Relaxed point defects in TlAlO2 (Pna21)

Each is one defect in a periodic cell, named by the atoms that it adds and removes. Nearby atoms may have rearranged, and its site needn't be the most stable one. Unless it was free, the lattice is the bulk crystal's, which may come from another functional.

O in place of one Al atom (Al15O33Tl16, charge -1), loosely relaxed in r2SCAN:
64
Lattice="0 0 10.8391 -5.6968 -7.8282 5.4195 5.6968 -7.8282 5.4195" pbc="T T T"
O 1.344 -1.943 2.673
Al -0.084 -0.954 2.824
O -2.438 -3.375 4.287
O -3.804 -5.885 4.429
O -0.201 -0.394 4.469
O 1.737 -6.168 5.222
Al -2.628 -4.853 5.235
O -1.067 -5.653 5.326
Tl 0.247 -2.991 5.422
Al 0.144 -6.908 5.511
Al 2.911 -4.936 5.574
O 4.899 -7.01 6.056
O -3.117 -4.387 6.86
O 0.082 -7.466 7.187
O 2.668 -4.282 7.152
O -1.454 -2.112 7.39
O 4.21 -9.593 7.614
O -1.507 -9.779 7.841
O 1.364 -9.884 8.009
Al -0.12 -1.117 8.032
Al -2.907 -10.804 8.144
Al 2.895 -10.701 8.055
Tl 2.668 -6.985 8.117
Tl -2.764 -6.773 8.082
Al -0.045 -8.886 8.237
Tl -0.002 -4.855 8.207
O -2.678 -11.557 9.744
O -0.347 -1.006 9.755
O -0.098 -8.342 9.902
O 1.444 -5.894 10.332
O -1.407 -5.942 10.52
O -4.255 -5.917 10.551
Tl -2.652 -8.884 10.722
Tl 3.02 -8.816 10.839
Al 0.052 -6.864 10.835
Al -2.819 -4.912 10.773
Al 2.807 -4.845 10.783
Tl 0.058 -3.08 10.984
Tl 0.286 -10.803 11.066
O -1.047 -13.449 11.156
O -2.756 -4.259 12.401
O 2.605 -4.318 12.446
O 0.197 -7.33 12.529
O -0.032 -14.953 12.77
O -1.397 -9.746 13.107
O 1.428 -9.776 13.246
O -4.254 -9.693 13.17
Tl -2.943 -6.943 13.231
Al 2.818 -10.853 13.37
Tl 2.751 -6.682 13.48
Al -2.85 -10.665 13.558
Al 0.011 -8.764 13.557
Tl -0.225 -4.954 13.626
Tl -0.105 -12.538 13.918
O 2.994 -11.475 14.988
O -2.803 -11.233 15.208
O -0.105 -8.206 15.208
O -1.416 -13.61 16.042
Tl 2.995 -8.939 16.051
Tl -3.895 -8.154 16.169
Al -0.03 -14.635 16.357
Tl -0.353 -10.515 16.461
O -0.032 -15.221 18.019
Tl 0.027 -12.861 19.376

O in place of one Al atom (Al15O33Tl16, charge -3), loosely relaxed in r2SCAN:
64
Lattice="0 0 10.8391 -5.6968 -7.8282 5.4195 5.6968 -7.8282 5.4195" pbc="T T T"
Al 0 -1.05 3.053
O -4.041 -5.83 4.449
O 4.056 -5.798 4.454
O -0.004 -0.671 4.766
O -1.355 -5.838 5.105
O 1.366 -5.834 5.103
Al -2.807 -4.856 5.206
Al 2.809 -4.841 5.205
Al 0.007 -6.884 5.484
Tl 0.024 -3.206 5.558
O -3.057 -4.369 6.875
O 3.06 -4.366 6.877
O 0.019 -7.321 7.194
O 1.436 -2.101 7.537
O -1.463 -2.079 7.551
O -4.305 -9.664 7.809
O -1.423 -9.733 7.788
O 1.421 -9.716 7.802
O 4.295 -9.656 7.832
Al -2.878 -10.674 8.022
Al 2.873 -10.666 8.032
Al -0.004 -1.197 8.036
Tl -2.912 -6.751 8.103
Tl 2.777 -6.779 8.08
Al -0.012 -8.782 8.191
Tl -0.078 -4.921 8.443
O -3.021 -11.179 9.704
O 2.999 -11.192 9.706
O 0.027 -1.041 9.767
O -0.015 -8.353 9.888
O 1.42 -5.956 10.482
O -1.396 -5.938 10.506
O -4.244 -5.986 10.65
O 4.266 -5.976 10.649
Tl -2.84 -8.857 10.821
Tl 2.892 -8.851 10.828
Al -2.831 -4.937 10.8
Al 2.841 -4.94 10.792
Al 0.01 -6.922 10.896
Tl 0.046 -10.855 11.051
Tl 0.017 -3.063 11.158
O 0.069 -14.698 11.996
O 2.728 -4.25 12.396
O -2.741 -4.231 12.394
O 0.013 -7.382 12.578
O -1.418 -9.781 13.17
O 1.384 -9.809 13.183
O 0.019 -14.989 13.449
Al -2.809 -10.833 13.416
Al 2.791 -10.838 13.419
Tl -2.93 -6.814 13.372
Tl 2.908 -6.809 13.394
Al -0.008 -8.81 13.608
Tl -0.038 -5.051 13.708
Tl -0.079 -12.556 13.871
O -2.862 -11.529 14.998
O 2.885 -11.538 14.997
O 0.004 -8.292 15.279
Tl -3.691 -8.099 16.252
Tl 3.797 -8.046 16.269
Al 0.007 -14.748 16.439
Tl 0.07 -10.578 16.523
O 0.007 -15.252 18.131
Tl 0.004 -12.772 19.25

O in place of one Al atom (Al15O33Tl16, charge -2, atomic moments summing to 0.9 μB), loosely relaxed in r2SCAN:
64
Lattice="0 0 10.8391 -5.6968 -7.8282 5.4195 5.6968 -7.8282 5.4195" pbc="T T T"
O 1.316 -2.066 2.581
Al 0.036 -0.932 2.943
O -2.34 -3.335 4.336
O -4.007 -5.631 4.397
O -0.116 -0.61 4.682
O 1.552 -6 5.044
O -1.255 -5.814 5.239
Al -2.692 -4.821 5.227
Al 2.742 -4.79 5.405
Tl -4.251 -7.833 5.466
Al 0.082 -6.917 5.464
Tl 0.138 -3.022 5.515
O 4.628 -6.681 5.747
O -3.128 -4.402 6.874
O 0.207 -7.463 7.133
O 2.823 -4.328 7.06
O -1.473 -2.13 7.425
O -1.477 -9.722 7.736
O 4.237 -9.463 7.712
O -5.221 -7.207 7.678
O 1.395 -2.029 7.86
Tl 2.806 -6.959 7.994
Al -2.862 -10.761 8.064
Al 2.956 -10.623 8.121
Tl -2.775 -6.835 8.098
Al -0.123 -1.183 8.11
O 1.394 -9.858 8.151
Al -0.024 -8.843 8.217
Tl -0.049 -4.947 8.328
O -2.724 -11.312 9.726
O -0.475 -1.029 9.813
O -0.175 -8.287 9.879
O -1.339 -13.407 10.406
O 1.478 -5.933 10.383
O 4.318 -5.965 10.645
O -1.341 -5.834 10.64
O -4.214 -5.967 10.671
Tl -2.674 -8.858 10.785
Tl 2.96 -8.783 10.843
Al -2.811 -4.89 10.839
Al 2.892 -4.95 10.795
Al 0.056 -6.858 10.873
Tl 0.205 -10.877 11.052
Tl 0.252 -3.05 11.073
O 2.741 -4.353 12.444
O -2.757 -4.151 12.431
O 0.197 -7.35 12.549
O -1.429 -9.738 13.103
O 1.416 -9.79 13.214
Al 2.789 -10.871 13.384
Tl -2.953 -6.966 13.431
Al 0.004 -8.794 13.54
Tl 2.82 -6.768 13.514
Al -2.816 -10.751 13.551
Tl -0.189 -4.962 13.66
Tl -0.031 -12.824 13.812
O 2.924 -11.482 15.012
O -2.702 -11.372 15.178
O -0.085 -8.267 15.203
Tl 2.991 -8.999 16.123
Tl -0.334 -10.549 16.323
Al 0.041 -14.754 16.448
O 0.045 -15.275 18.134
Tl 0.121 -12.617 19.025

Al in place of one O atom (Al17O31Tl16, charge +1), loosely relaxed in r2SCAN:
64
Lattice="0 0 10.8391 -5.6968 -7.8282 5.4195 5.6968 -7.8282 5.4195" pbc="T T T"
O 1.29 -2.052 2.254
Al -0.114 -1.022 2.602
O 0.086 -0.392 4.239
O -1.312 -5.84 5.032
O 1.537 -5.946 5.165
Tl 0.181 -2.905 5.341
Al 0.086 -6.89 5.359
O -4.196 -5.893 5.362
Al 2.878 -4.864 5.437
Al -2.758 -4.906 5.461
Tl -2.68 -8.283 6.359
O -0.083 -7.542 6.981
O 2.945 -4.377 7.126
O -2.614 -4.306 7.115
O 1.319 -9.907 7.748
O 1.354 -2.02 7.723
O 4.16 -9.853 7.833
O -1.479 -9.898 7.97
Tl -0.238 -4.971 8.027
Al -0.005 -0.936 8.042
Al -0.039 -8.865 8.134
Al -2.999 -10.802 8.165
Al 2.75 -10.817 8.154
Tl 2.602 -6.826 8.209
Tl -3.454 -6.474 8.468
O 0.089 -0.302 9.659
O -3.078 -11.275 9.847
O 2.732 -11.349 9.816
O 0.065 -8.234 9.754
O -1.339 -13.526 10.363
O -1.316 -5.726 10.387
O 1.53 -5.93 10.562
Al -2.715 -4.759 10.739
Tl 0.401 -2.818 10.699
Al -0.001 -14.619 10.786
Tl 0.272 -10.767 10.832
Al 0.042 -6.811 10.78
Tl 2.978 -8.76 10.892
Al 2.898 -4.893 10.86
Tl -2.559 -8.759 10.958
O -0.26 -15.281 12.392
O -0.142 -7.39 12.42
O -2.938 -4.458 12.49
Al -4.027 -6.07 12.595
O 2.946 -4.399 12.562
O 1.382 -9.823 12.983
O 4.184 -9.583 13.168
O -1.459 -9.793 13.254
Tl -0.34 -12.605 13.428
Al 0.001 -8.809 13.434
Al 2.846 -10.676 13.493
Tl -0.289 -5.006 13.53
Al -2.904 -10.772 13.575
Tl 2.672 -6.881 13.743
Tl -2.836 -7.652 14.429
O 0.22 -8.229 15.069
O -2.92 -11.311 15.241
O 2.758 -11.181 15.183
O -1.343 -13.615 15.818
Al 0.001 -14.661 16.102
Tl -0.163 -10.551 16.144
Tl 3.011 -8.839 16.442
O 0.194 -15.161 17.793
Tl -0.397 -12.361 19.059

Al in place of one O atom (Al17O31Tl16, charge +3), loosely relaxed in r2SCAN:
64
Lattice="0 0 10.8391 -5.6968 -7.8282 5.4195 5.6968 -7.8282 5.4195" pbc="T T T"
O 1.426 -2.242 2.225
Al 0.081 -1.658 3.07
O 0.126 -0.208 4.038
O 1.485 -5.88 5.053
O -1.365 -5.764 5.084
Al 2.887 -4.843 5.322
Al 0.026 -6.806 5.375
O -4.194 -6.006 5.445
Al -2.831 -4.906 5.538
Tl 0.368 -3.055 5.817
O 2.669 -4.209 6.943
O 0.035 -7.342 7.07
O -2.786 -4.351 7.224
O -1.474 -9.735 7.611
O 1.336 -9.845 7.799
Tl 2.176 -6.64 7.902
O 1.322 -1.946 7.921
Al -2.736 -10.906 7.953
O 4.171 -9.791 8.071
Al -0.067 -8.803 8.072
Al 2.738 -10.825 8.223
Tl -3.099 -6.871 8.201
Tl -0.442 -4.854 8.233
Al -0.079 -0.925 8.22
Al 4.832 -6.859 8.43
O -2.751 -11.314 9.645
O -0.102 -8.266 9.749
O 2.616 -11.349 9.897
O -0.064 -0.371 9.9
O -1.257 -5.729 10.434
O -1.362 -13.602 10.478
O 1.607 -6.046 10.462
Tl 0.198 -10.757 10.558
O -4.089 -5.919 10.575
Al 3.028 -5.042 10.687
Tl 0.39 -3.006 10.726
Tl -2.513 -8.897 10.85
Al 0.076 -6.847 10.798
Al -0.035 -14.611 10.934
Al -2.729 -4.846 10.885
Tl 2.968 -8.855 10.991
O 3.214 -4.527 12.369
O -0.043 -7.373 12.472
O -2.73 -4.382 12.583
O -1.482 -9.774 13.187
O 1.346 -9.815 13.231
O 4.206 -9.717 13.261
Tl 0.01 -12.006 13.361
Al -2.919 -10.738 13.543
Al -0.066 -8.775 13.534
Al 2.818 -10.706 13.63
Tl -2.992 -6.851 13.594
Tl -0.215 -4.964 13.585
Tl 2.626 -6.88 13.668
O -2.793 -11.415 15.147
O -0.071 -8.242 15.208
O 2.837 -11.228 15.304
O -1.244 -13.876 15.485
Al 0.191 -14.673 16.281
Tl -2.64 -8.731 16.265
Tl 0.177 -10.735 16.379
Tl 3.12 -8.882 16.403
O -0.069 -15.261 17.874
Tl -0.161 -12.869 19.011

Al in place of one O atom (Al17O31Tl16, charge +2, atomic moments summing to 0.5 μB), loosely relaxed in r2SCAN:
64
Lattice="0 0 10.8391 -5.6968 -7.8282 5.4195 5.6968 -7.8282 5.4195" pbc="T T T"
O 1.301 -2.027 2.265
Al -0.136 -1.041 2.599
O 0.031 -0.423 4.242
O -1.334 -5.845 4.998
O 1.518 -5.948 5.223
Al 0.056 -6.889 5.388
O -4.184 -5.914 5.364
Tl 0.15 -2.917 5.386
Al -2.767 -4.903 5.463
Al 2.879 -4.88 5.474
Tl -2.671 -8.566 6.115
O -0.185 -7.517 7.012
O -2.617 -4.316 7.123
O 3.005 -4.379 7.165
O 1.295 -9.887 7.745
O 1.376 -2.015 7.71
O 4.153 -9.892 7.791
O -1.513 -9.88 7.979
Tl -0.201 -4.949 8.03
Al 0.023 -0.935 8.041
Al -0.069 -8.852 8.149
Al -3.016 -10.804 8.198
Al 2.719 -10.811 8.155
Tl 2.565 -6.825 8.254
Tl -3.305 -6.593 8.382
O 0.119 -0.309 9.655
O 2.712 -11.344 9.816
O 0.056 -8.233 9.778
O -3.066 -11.287 9.879
O -1.341 -13.546 10.378
O -1.306 -5.725 10.392
O 1.518 -5.885 10.536
Al -2.662 -4.727 10.743
Tl 0.355 -2.836 10.675
Al 0.014 -14.633 10.786
Al 0.054 -6.801 10.799
Tl 0.243 -10.77 10.886
Tl -2.576 -8.808 10.924
Tl 2.927 -8.779 10.891
Al 2.89 -4.854 10.87
O -0.26 -15.294 12.392
O -0.093 -7.346 12.457
Al -4.136 -5.972 12.503
O -3.012 -4.469 12.479
O 2.927 -4.396 12.586
O 1.391 -9.806 13.006
O 4.208 -9.578 13.147
O -1.464 -9.736 13.232
Tl -0.312 -12.715 13.424
Al 2.864 -10.668 13.486
Al 0.009 -8.788 13.453
Al -2.874 -10.75 13.588
Tl -0.217 -4.95 13.562
Tl 2.679 -6.893 13.745
Tl -2.767 -7.467 14.28
O 0.159 -8.244 15.112
O 2.77 -11.175 15.179
O -2.901 -11.243 15.277
O -1.373 -13.614 15.828
Al -0.074 -14.704 16.095
Tl 0.05 -10.62 16.127
Tl 3.051 -8.773 16.466
O 0.234 -15.129 17.797
Tl -0.457 -12.347 19.111

Al in place of one O atom (Al17O31Tl16, charge +4, atomic moments summing to 0.5 μB), loosely relaxed in r2SCAN:
64
Lattice="0 0 10.8391 -5.6968 -7.8282 5.4195 5.6968 -7.8282 5.4195" pbc="T T T"
O 1.408 -2.162 2.3
Al 0.056 -1.619 3.154
O 1.534 -5.923 5.045
O -1.312 -5.761 5.108
Al 2.907 -4.859 5.342
Al 0.059 -6.827 5.354
O -4.132 -6.04 5.421
Al -2.784 -4.913 5.542
Tl 0.355 -3.108 5.752
O 2.679 -4.309 6.995
O 0.105 -7.373 7.057
O -2.806 -4.384 7.237
O -1.477 -9.749 7.605
O 1.331 -9.89 7.792
O 1.315 -2.019 7.826
Tl 2.103 -6.649 7.901
Al -2.776 -10.858 8.017
O 4.151 -9.704 8.097
Al -0.059 -8.841 8.06
Al -0.068 -0.981 8.134
Al 2.766 -10.808 8.234
Tl -3.041 -6.889 8.289
Tl -0.44 -4.796 8.259
Al 4.615 -6.804 8.652
O -5.6 -7.924 9.448
O -2.75 -11.29 9.711
O -0.099 -8.281 9.728
O -0.04 -0.438 9.815
O 2.658 -11.354 9.904
O -1.275 -5.746 10.412
O -1.328 -13.599 10.505
Tl 0.235 -10.717 10.543
O 1.574 -6.042 10.466
Al 0.051 -14.573 10.589
O -4.09 -5.832 10.597
Al 0.052 -6.869 10.789
Al 2.945 -4.993 10.767
Tl 0.363 -2.974 10.802
Tl -2.529 -8.926 10.919
Al -2.698 -4.803 10.89
Tl 2.964 -8.857 11.004
O 3.115 -4.497 12.449
O -0.073 -7.421 12.455
O -2.657 -4.353 12.588
Tl 0.035 -12.135 13.235
O 1.31 -9.896 13.218
O -1.484 -9.848 13.198
O 4.195 -9.74 13.172
Al -0.081 -8.821 13.52
Tl -2.957 -6.843 13.528
Al -2.932 -10.794 13.559
Al 2.819 -10.722 13.614
Tl -0.2 -4.978 13.576
Tl 2.619 -6.898 13.656
O -2.855 -11.389 15.198
O -0.053 -8.27 15.194
O 2.896 -11.187 15.303
O -1.283 -13.806 15.658
Al 0.226 -14.616 16.322
Tl 0.175 -10.712 16.257
Tl -2.651 -8.738 16.257
Tl 3.116 -8.88 16.422
O -0.012 -15.255 17.884
Tl -0.186 -12.694 18.878

Al in place of one Tl atom (Al17O32Tl15, charge +2), loosely relaxed in r2SCAN:
64
Lattice="0 0 10.8391 -5.6968 -7.8282 5.4195 5.6968 -7.8282 5.4195" pbc="T T T"
O 1.385 -2.078 2.383
Al 0.058 -1.019 2.739
O -0.056 -0.496 4.391
O -4.124 -6.005 4.924
O 1.582 -5.94 5.066
O -1.263 -5.832 5.275
Al -2.781 -5.002 5.41
Al 0.142 -6.875 5.477
Al 2.943 -4.886 5.47
Tl 0.305 -2.971 5.571
O 2.768 -4.222 7.108
O 0.171 -7.399 7.163
O -3.185 -4.712 7.247
O -5.101 -7.221 7.27
O 4.249 -9.695 7.71
O -1.477 -9.734 7.755
O 1.242 -1.899 7.899
O 1.376 -9.849 7.952
Al -2.843 -10.819 8.109
Al 2.854 -10.787 8.125
Tl 2.66 -6.968 8.119
Al -4.251 -5.879 8.145
Al -0.169 -0.912 8.136
Al -0.032 -8.817 8.188
Tl -0.234 -5.057 8.285
O -2.708 -11.354 9.774
O 2.979 -11.372 9.825
O -0.198 -0.389 9.848
O -0.09 -8.307 9.873
O -4.117 -5.998 9.943
O 1.548 -5.975 10.437
O -1.308 -5.878 10.624
Tl -2.582 -8.784 10.66
Tl 0.285 -10.759 10.759
Al -2.749 -4.927 10.777
Al 2.929 -4.928 10.81
Al 0.136 -14.656 10.89
O -1.259 -13.628 10.898
Tl 3.103 -8.806 10.859
Al 0.106 -6.884 10.906
Tl 0.276 -3.002 10.912
O -3 -4.36 12.429
O 2.848 -4.403 12.481
O 0.159 -7.399 12.588
O 4.139 -9.788 13.093
O 1.286 -9.956 13.219
O -1.512 -9.76 13.241
Al 2.763 -10.816 13.533
Tl -3.031 -6.994 13.542
Tl -0.75 -12.209 13.606
Al -3.027 -10.624 13.582
Al -0.032 -8.839 13.594
Tl 2.572 -6.806 13.568
Tl -0.27 -4.93 13.72
O 2.941 -11.355 15.166
O -2.762 -11.336 15.171
O -0.003 -8.297 15.274
O -1.259 -13.601 15.916
Al 0.07 -14.692 16.169
Tl 3.076 -8.832 16.22
Tl 0.3 -10.714 16.46
Tl -2.581 -8.73 16.48
O 0.12 -15.169 17.874
Tl -0.238 -12.796 19.047

Al in place of one Tl atom (Al17O32Tl15, charge +1, atomic moments summing to 0.4 μB), loosely relaxed in r2SCAN:
64
Lattice="0 0 10.8391 -5.6968 -7.8282 5.4195 5.6968 -7.8282 5.4195" pbc="T T T"
O 1.381 -2.086 2.355
Al 0.04 -1.028 2.713
O -0.035 -0.498 4.371
O -4.148 -5.982 4.956
O 1.565 -5.935 5.04
O -1.279 -5.831 5.25
Al -2.789 -4.974 5.414
Al 0.132 -6.875 5.453
Al 2.916 -4.872 5.465
Tl 0.323 -2.98 5.635
Tl -2.646 -8.484 5.898
O 0.173 -7.428 7.128
O 2.69 -4.225 7.09
O -3.17 -4.662 7.218
O -5.19 -7.241 7.258
O 4.232 -9.71 7.722
O -1.453 -9.78 7.768
O 1.374 -9.841 7.964
O 1.262 -1.908 7.953
Al -2.85 -10.832 8.102
Al 2.838 -10.789 8.123
Tl 2.639 -6.891 8.111
Al -3.831 -6.218 8.113
Al -0.164 -0.916 8.135
Al -0.032 -8.819 8.192
Tl -0.373 -5.135 8.263
O 2.971 -11.366 9.814
O -2.738 -11.337 9.777
O -0.221 -0.345 9.826
O -0.106 -8.269 9.861
O -4.12 -5.987 9.963
O 1.556 -5.977 10.444
Tl -2.603 -8.746 10.607
O -1.305 -5.835 10.68
Tl 0.262 -10.749 10.813
Tl 3.12 -8.803 10.82
Al -2.78 -4.917 10.785
Al 2.939 -4.933 10.817
Tl 0.371 -2.981 10.799
Al 0.102 -14.641 10.91
O -1.275 -13.59 10.887
Al 0.103 -6.861 10.911
O -3.036 -4.352 12.432
O 2.861 -4.43 12.497
O 0.176 -7.387 12.587
O 4.136 -9.783 13.096
O 1.28 -9.947 13.219
O -1.538 -9.697 13.202
Al 2.752 -10.829 13.518
Tl -0.605 -12.341 13.611
Al -2.982 -10.65 13.593
Al -0.042 -8.831 13.582
Tl -3.006 -7.07 13.563
Tl 2.588 -6.821 13.583
Tl -0.263 -4.879 13.685
O -2.794 -11.331 15.204
O 2.952 -11.348 15.162
O 0.008 -8.294 15.258
O -1.259 -13.62 15.909
Al 0.096 -14.689 16.154
Tl 3.066 -8.9 16.252
Tl 0.155 -10.672 16.438
O 0.128 -15.191 17.857
Tl -0.168 -12.785 19.043

Tl in place of one O atom (Al16O31Tl17, charge +1), loosely relaxed in r2SCAN:
64
Lattice="0 0 10.8391 -5.6968 -7.8282 5.4195 5.6968 -7.8282 5.4195" pbc="T T T"
O 1.33 -1.987 2.426
Al -0.023 -1.266 3.235
O -4.157 -5.859 4.667
O 0.007 -0.775 4.903
O 1.514 -5.911 5.018
O -1.355 -5.874 5.091
Al 2.884 -4.832 5.285
Al 0.081 -6.835 5.427
Al -2.812 -4.928 5.359
Tl 0.097 -3.235 5.751
O 2.9 -4.367 6.993
O 0.117 -7.341 7.114
O -2.94 -4.451 7.057
O -1.509 -9.705 7.691
O 1.36 -9.811 7.821
O 1.321 -2.059 7.834
O 4.228 -9.73 7.935
Al -2.891 -10.732 8.105
Al -0.055 -8.791 8.102
Al 2.81 -10.751 8.174
Tl 2.565 -6.794 8.154
Al -0.07 -1.031 8.16
Tl -2.839 -6.873 8.378
Tl -0.162 -4.876 8.417
O -2.92 -11.172 9.793
O -0.091 -8.289 9.773
O -0.107 -0.468 9.844
O -1.46 -13.519 9.932
O 2.866 -11.256 9.851
Al -0.017 -14.423 10.281
O 1.495 -5.993 10.446
O -1.334 -5.825 10.497
Tl 0.281 -10.762 10.632
O -4.14 -6.042 10.665
Al 0.031 -6.906 10.843
Al 2.898 -4.976 10.851
Al -2.802 -4.912 10.875
Tl -2.705 -8.933 10.958
Tl 3.023 -8.758 10.952
Tl 0.308 -2.907 11.079
O -0.007 -7.439 12.504
O -2.786 -4.304 12.516
O 2.785 -4.339 12.498
Tl -0.054 -14.721 12.81
O 4.181 -9.798 13.189
O -1.474 -9.851 13.319
O 1.293 -9.939 13.263
Tl -3.055 -6.837 13.435
Al -2.938 -10.838 13.545
Al 2.798 -10.846 13.514
Tl -0.162 -12.016 13.602
Al -0.052 -8.817 13.569
Tl 2.678 -6.827 13.591
Tl -0.233 -4.993 13.644
O -2.865 -11.421 15.19
O 2.803 -11.363 15.198
O -0.013 -8.278 15.246
O -1.348 -13.776 16.136
Tl -2.598 -8.752 16.205
Tl 0.317 -10.607 16.336
Tl 3.157 -8.857 16.258
Al 0.076 -14.767 16.414
O 0.054 -15.154 18.148
Tl -0.269 -12.547 18.648

Tl in place of one O atom (Al16O31Tl17, charge +3), loosely relaxed in r2SCAN:
64
Lattice="0 0 10.8391 -5.6968 -7.8282 5.4195 5.6968 -7.8282 5.4195" pbc="T T T"
O 1.318 -1.963 2.279
Al -0.093 -0.961 2.681
O -0.003 -0.428 4.355
O -1.347 -5.826 5.033
O 1.502 -5.907 5.106
O -4.166 -5.893 5.179
Al 0.055 -6.85 5.429
Al 2.906 -4.89 5.412
Al -2.768 -4.864 5.481
Tl 0.126 -2.905 5.503
O -0.052 -7.369 7.11
O 2.975 -4.37 7.101
O -2.719 -4.396 7.174
Tl -2.946 -7.227 7.573
O 1.322 -2.01 7.675
O 1.31 -9.825 7.802
O -1.543 -9.696 7.833
O 4.147 -9.695 7.842
Al -2.929 -10.725 8.132
Tl -0.255 -4.91 8.132
Al -0.055 -1.006 8.133
Al 2.773 -10.692 8.238
Al -0.077 -8.797 8.163
Tl 2.493 -6.828 8.289
O -2.909 -11.263 9.821
O -0.008 -8.275 9.844
O 0.124 -0.482 9.807
O 2.733 -11.218 9.924
O -1.331 -13.647 10.414
Tl -3.862 -6.141 10.352
O 1.477 -5.948 10.547
O -1.315 -5.745 10.566
Al 0.071 -14.672 10.804
Tl 0.119 -11.008 10.786
Al 4.943 -7.249 10.915
Al 0.037 -6.864 10.894
Al 2.79 -4.857 10.874
Tl 0.399 -2.696 10.894
Tl -2.532 -9.005 10.96
Tl 2.64 -8.953 11.085
Al -1.92 -4.205 11.064
O -0.071 -15.208 12.472
O 2.856 -4.338 12.542
O -0.019 -7.409 12.557
O -2.719 -4.264 12.587
O 1.356 -9.876 13.124
O 4.179 -9.734 13.241
O -1.55 -9.733 13.381
Tl -0.316 -12.782 13.507
Al -2.962 -10.784 13.54
Al 2.82 -10.777 13.579
Al -0.034 -8.849 13.561
Tl 2.609 -6.907 13.696
Tl -2.972 -6.735 13.697
Tl -0.019 -4.866 13.727
O -3.099 -11.265 15.246
O 0.075 -8.309 15.249
O 2.852 -11.209 15.298
O -1.452 -13.596 15.867
Tl -2.335 -8.962 16.014
Tl 0.425 -10.759 16.386
Tl 3.085 -8.59 16.488
O -0.18 -15.223 17.942
Tl -0.327 -12.757 18.899
